Relaxed point defects in Ag5Au2 (C2/c)

Each is one defect in a periodic cell, named by the atoms that it adds and removes. Nearby atoms may have rearranged, and its site needn't be the most stable one. Unless it was free, the lattice is the bulk crystal's, which may come from another functional.

Ir in place of one Ag atom (Ag39Au16Ir), relaxed in r2SCAN:
56
Lattice="-6.0811 2.5088 -7.5321 0 10.0352 0 12.8721 5.0176 -0.0049" pbc="T T T"
Ag -1.48 4.181 -7.27
Ag 4.951 6.711 -7.254
Ag -1.49 9.19 -7.263
Ag 4.942 11.724 -7.264
Au -5.187 5.828 -6.696
Au 1.266 8.369 -6.724
Au -5.19 10.942 -6.709
Au 1.255 13.381 -6.722
Ag -2.478 6.695 -6.194
Ag 3.973 9.191 -6.186
Ag -2.446 11.703 -6.201
Ag 3.971 14.235 -6.19
Ag 0.266 5.861 -5.652
Ir 6.703 8.391 -5.652
Ag 6.705 13.396 -5.653
Ag 0.273 10.874 -5.644
Ag -3.433 4.166 -5.109
Ag 2.991 6.687 -5.097
Ag -3.428 9.221 -5.106
Ag 3.015 11.716 -5.103
Au -0.716 3.353 -4.577
Au 5.738 5.921 -4.598
Au -0.72 8.365 -4.576
Au 5.722 10.841 -4.596
Ag 2.032 4.173 -4.031
Ag 8.464 6.706 -4.05
Ag 2.029 9.197 -4.031
Ag 8.47 11.72 -4.04
Ag -1.672 5.853 -3.503
Ag 4.774 8.372 -3.515
Ag -1.667 10.881 -3.485
Ag 4.792 13.396 -3.521
Au 7.514 9.173 -3.007
Au 7.512 14.226 -2.966
Au 1.075 6.686 -2.946
Au 1.068 11.706 -2.943
Ag 3.789 5.848 -2.433
Ag 10.239 8.348 -2.419
Ag 3.782 10.876 -2.424
Ag 10.22 13.371 -2.425
Ag 0.092 4.17 -1.867
Ag 6.526 6.678 -1.878
Ag 0.097 9.188 -1.889
Ag 6.535 11.69 -1.902
Ag 9.269 5.848 -1.351
Ag 9.258 10.851 -1.351
Ag 2.833 3.349 -1.337
Ag 2.84 8.359 -1.34
Au 5.55 4.175 -0.814
Au 11.989 6.673 -0.759
Au 5.555 9.191 -0.826
Au 11.973 11.717 -0.812
Ag 8.286 8.368 -0.275
Ag 1.849 10.887 -0.25
Ag 8.293 13.379 -0.272
Ag 1.828 5.867 -0.246

Ir in place of one Au atom (Ag40Au15Ir), relaxed in r2SCAN:
56
Lattice="-6.0811 2.5088 -7.5321 0 10.0352 0 12.8721 5.0176 -0.0049" pbc="T T T"
Ag -1.487 4.176 -7.258
Ag 4.955 6.699 -7.266
Ag -1.484 9.202 -7.271
Ag 4.951 11.708 -7.252
Au -5.176 5.864 -6.74
Au 1.255 8.373 -6.723
Au -5.175 10.878 -6.715
Au 1.252 13.399 -6.702
Ag -2.472 6.698 -6.192
Ag 3.966 9.214 -6.19
Ag -2.456 11.717 -6.203
Ag 3.966 14.225 -6.2
Ag 0.273 10.881 -5.656
Ag 0.267 5.864 -5.649
Ag 6.712 8.374 -5.621
Ag 6.706 13.37 -5.65
Ag -3.457 4.198 -5.076
Ag 3.014 6.701 -5.105
Ag -3.431 9.215 -5.098
Ag 3.027 11.711 -5.107
Au -0.724 3.347 -4.568
Au 5.721 5.833 -4.589
Au -0.724 8.369 -4.575
Au 5.759 10.836 -4.547
Ag 2.033 4.178 -4.032
Ag 8.454 6.734 -4.025
Ag 2.031 9.191 -4.035
Ag 8.465 11.679 -4.021
Ag -1.664 5.863 -3.501
Ag 4.786 8.359 -3.502
Ag -1.672 10.884 -3.495
Ag 4.773 13.373 -3.505
Au 1.077 6.688 -2.952
Au 1.081 11.704 -2.96
Au 7.519 14.227 -2.964
Ir 7.471 9.22 -2.944
Ag 3.789 5.846 -2.429
Ag 10.172 8.372 -2.433
Ag 3.784 10.865 -2.421
Ag 10.222 13.374 -2.429
Ag 0.083 4.174 -1.886
Ag 6.544 6.713 -1.902
Ag 0.096 9.196 -1.883
Ag 6.542 11.703 -1.885
Ag 9.245 10.843 -1.362
Ag 2.844 3.337 -1.343
Ag 9.27 5.846 -1.339
Ag 2.84 8.36 -1.342
Au 5.585 9.205 -0.852
Au 5.559 4.185 -0.822
Au 11.98 6.694 -0.813
Au 11.97 11.707 -0.814
Ag 1.851 5.859 -0.273
Ag 8.286 8.377 -0.298
Ag 1.85 10.876 -0.262
Ag 8.293 13.383 -0.269
